Relaxed structures: R-3m Bi(0001) on Fm-3m Co2MnGe(111)

3 cells of Bi(0001) on 4 of Co2MnGe(111), with [1-100] along [10-1]; the film is strained by +2.3% and +2.3% in the plane and −3.0% along its normal. The learned potential PET-MAD placed the film on the substrate, for up to three pairs of terminations. DFT then relaxed up to 6 Å on each side of the interface, with the rest of the substrate held and the rest of the film rigid, and the same atoms of each slab alone.

The interface (18 Bi, 32 Co, 16 Ge and 16 Mn atoms), relaxed in r2SCAN+rVV10:
82
Lattice="8.0175 0 0 -4.0087 6.9433 0 0 0 38.4" pbc="T T F"
Ge 2.004 1.157 7.433
Ge 6.013 1.157 7.433
Ge 0 4.629 7.433
Ge 4.009 4.629 7.433
Co 0 2.314 8.252
Co 4.009 2.314 8.252
Co -2.004 5.786 8.252
Co 2.004 5.786 8.252
Mn 0 0 9.07
Mn 4.009 0 9.07
Mn -2.004 3.472 9.07
Mn 2.004 3.472 9.07
Co 2.004 1.157 9.888
Co 6.013 1.157 9.888
Co 0 4.629 9.888
Co 4.009 4.629 9.888
Ge 0 2.314 10.706
Ge 4.009 2.314 10.706
Ge -2.004 5.786 10.706
Ge 2.004 5.786 10.706
Co 0 0 11.525
Co 4.009 0 11.525
Co -2.004 3.472 11.525
Co 2.004 3.472 11.525
Mn 2.004 1.157 12.343
Mn 6.013 1.157 12.343
Mn 0 4.629 12.343
Mn 4.009 4.629 12.343
Co 0 2.314 13.161
Co 4.009 2.314 13.161
Co -2.004 5.786 13.161
Co 2.004 5.786 13.161
Ge 0 0 13.979
Ge 4.009 0 13.979
Ge -2.004 3.472 13.979
Ge 2.004 3.472 13.979
Co 2.003 1.159 14.794
Co 6.01 1.159 14.807
Co -0.002 4.63 14.797
Co 4.007 4.629 14.794
Mn -0.008 2.316 15.614
Mn 4.006 2.316 15.613
Mn -2.01 5.789 15.625
Mn 2 5.792 15.613
Co 4.012 0.011 16.44
Co 8.001 0.01 16.441
Co 1.997 3.476 16.421
Co 6.006 3.464 16.442
Ge 1.998 1.15 17.22
Ge -0.017 4.638 17.223
Ge 4.011 4.638 17.217
Ge 6.009 1.16 17.285
Co -0.006 2.315 18.061
Co 4.008 2.317 18.055
Co -2.017 5.791 18.101
Co 2 5.793 18.058
Mn 1.996 3.478 18.838
Mn 4.016 0.019 18.913
Mn 7.985 0.017 18.922
Mn 6.007 3.453 18.918
Co 1.986 1.161 19.594
Co -0.012 4.644 19.594
Co 4.003 4.636 19.59
Co 5.996 1.164 19.842
Bi 0.132 2.413 20.882
Bi 3.848 2.404 20.887
Bi 2.003 5.623 20.879
Bi -2.013 5.792 20.871
Bi 6.009 1.169 22.845
Bi 2.033 3.498 23.327
Bi 0.686 1.238 25.149
Bi 4.674 3.492 25.147
Bi 0.733 5.809 25.146
Bi 3.373 1.205 26.753
Bi -0.636 3.52 26.753
Bi 3.373 5.834 26.753
Bi 6.044 1.204 29.261
Bi 2.035 3.518 29.261
Bi -1.974 5.833 29.261
Bi 0.701 1.202 30.812
Bi 4.71 3.516 30.812
Bi 0.701 5.83 30.812

The slab of Fm-3m Co2MnGe(111) alone (32 Co, 16 Ge and 16 Mn atoms), relaxed in r2SCAN+rVV10:
64
Lattice="8.0175 0 0 -4.0087 6.9433 0 0 0 25.6" pbc="T T F"
Ge 2.004 1.157 6.663
Ge 6.013 1.157 6.663
Ge 0 4.629 6.663
Ge 4.009 4.629 6.663
Co 0 2.314 7.481
Co 4.009 2.314 7.481
Co -2.004 5.786 7.481
Co 2.004 5.786 7.481
Mn 0 0 8.3
Mn 4.009 0 8.3
Mn -2.004 3.472 8.3
Mn 2.004 3.472 8.3
Co 2.004 1.157 9.118
Co 6.013 1.157 9.118
Co 0 4.629 9.118
Co 4.009 4.629 9.118
Ge 0 2.314 9.936
Ge 4.009 2.314 9.936
Ge -2.004 5.786 9.936
Ge 2.004 5.786 9.936
Co 0 0 10.754
Co 4.009 0 10.754
Co -2.004 3.472 10.754
Co 2.004 3.472 10.754
Mn 2.004 1.157 11.573
Mn 6.013 1.157 11.573
Mn 0 4.629 11.573
Mn 4.009 4.629 11.573
Co 0 2.314 12.391
Co 4.009 2.314 12.391
Co -2.004 5.786 12.391
Co 2.004 5.786 12.391
Ge 0 0 13.209
Ge 4.009 0 13.209
Ge -2.004 3.472 13.209
Ge 2.004 3.472 13.209
Co 2.003 1.158 14.027
Co 6.012 1.158 14.027
Co -0.001 4.63 14.027
Co 4.007 4.63 14.027
Mn -0.003 2.316 14.865
Mn 4.006 2.316 14.865
Mn -2.007 5.788 14.865
Mn 2.001 5.788 14.865
Co 4.005 0.002 15.636
Co 8.014 0.002 15.636
Co 2.001 3.474 15.636
Co 6.01 3.474 15.636
Ge 2.001 1.159 16.483
Ge 6.01 1.159 16.483
Ge -0.003 4.631 16.483
Ge 4.006 4.631 16.483
Co 0 2.314 17.352
Co 4.009 2.314 17.352
Co -2.004 5.786 17.352
Co 2.005 5.786 17.352
Mn -2.003 3.471 18.071
Mn 2.006 3.471 18.071
Mn -4.008 6.943 18.071
Mn 0.001 6.943 18.071
Co 2.007 1.156 18.871
Co 6.015 1.156 18.871
Co 0.002 4.628 18.871
Co 4.011 4.628 18.871

The strained slab of R-3m Bi(0001) alone (18 Bi atoms), relaxed in r2SCAN+rVV10:
18
Lattice="8.0175 0 0 -4.0087 6.9433 0 0 0 23.04" pbc="T T F"
Bi 3.355 1.135 6.717
Bi -0.654 3.449 6.717
Bi 3.355 5.764 6.717
Bi 6.034 1.145 8.303
Bi 2.025 3.46 8.303
Bi -1.984 5.774 8.303
Bi 0.691 1.15 10.708
Bi 4.7 3.464 10.708
Bi 0.691 5.779 10.708
Bi 3.368 1.156 12.269
Bi -0.641 3.471 12.269
Bi 3.368 5.785 12.269
Bi 6.039 1.155 14.777
Bi 2.03 3.47 14.777
Bi -1.979 5.784 14.777
Bi 0.696 1.153 16.328
Bi 4.705 3.467 16.328
Bi 0.696 5.782 16.328
